Relaxed surfaces of CdCN2 (R-3m)

Miller indices refer to the conventional cell with roughly a = 3.5 Å, c = 14.6 Å. A slab's termination, or an adsorbate's site, needn't be the most stable one. Unless it was free, the lattice is the bulk crystal's, which may come from another functional.

A (10-14) slab (7 C, 7 Cd and 14 N atoms), relaxed in r2SCAN+rVV10:
28
Lattice="3.5227 0 0 0 6.3307 0 0 0 29.9836" pbc="T T F"
N 0 0.347 7.478
C 0 5.611 8.016
Cd 0 2.355 8.172
N 0 4.497 8.623
N 1.761 2.18 9.65
Cd 1.761 4.414 10.261
C 1.761 1.201 10.386
N 1.761 0.226 11.124
N 0 4.117 11.861
C 0 3.169 12.64
Cd 0 6.311 12.683
N 0 2.22 13.424
N 1.761 6.076 14.216
Cd 1.761 1.96 14.992
C 1.761 5.126 14.992
N 1.761 4.175 15.767
N 0 1.7 16.56
C 0 0.751 17.343
Cd 0 3.94 17.3
N 0 6.134 18.122
N 1.761 3.695 18.859
C 1.761 2.719 19.597
Cd 1.761 5.837 19.722
N 1.761 1.74 20.334
N 0 5.754 21.361
Cd 0 1.566 21.811
C 0 4.64 21.968
N 0 3.574 22.506

A (10-14) slab (10 C, 10 Cd and 20 N atoms), relaxed in r2SCAN+rVV10 with the first 10 atoms held:
40
Lattice="3.5227 0 0 0 6.3307 0 0 0 36.9967" pbc="T T F"
N 1.761 4.185 15.781
N 0 1.696 16.541
C 0 0.755 17.329
Cd 0 3.92 17.329
N 0 6.145 18.118
N 1.761 3.656 18.878
C 1.761 2.715 19.667
Cd 1.761 5.881 19.667
N 1.761 1.775 20.456
N 0 5.616 21.216
N 0 0.353 7.471
C 0 5.617 8.009
Cd 0 2.36 8.168
N 0 4.503 8.616
N 1.761 2.186 9.647
Cd 1.761 4.424 10.255
C 1.761 1.208 10.386
N 1.761 0.234 11.125
N 0 4.124 11.854
C 0 3.177 12.633
Cd 0 6.314 12.687
N 0 2.229 13.418
N 1.761 6.078 14.22
Cd 1.761 1.974 14.98
C 1.761 5.132 15.002
Cd 0 1.496 22.016
C 0 4.669 21.995
N 0 3.723 22.777
N 1.761 1.241 23.578
Cd 1.761 3.487 24.31
C 1.761 0.293 24.363
N 1.761 5.677 25.143
N 0 3.237 25.871
C 0 2.262 26.611
Cd 0 5.377 26.742
N 0 1.284 27.35
N 1.761 5.298 28.381
Cd 1.761 1.111 28.828
C 1.761 4.184 28.988
N 1.761 3.117 29.526
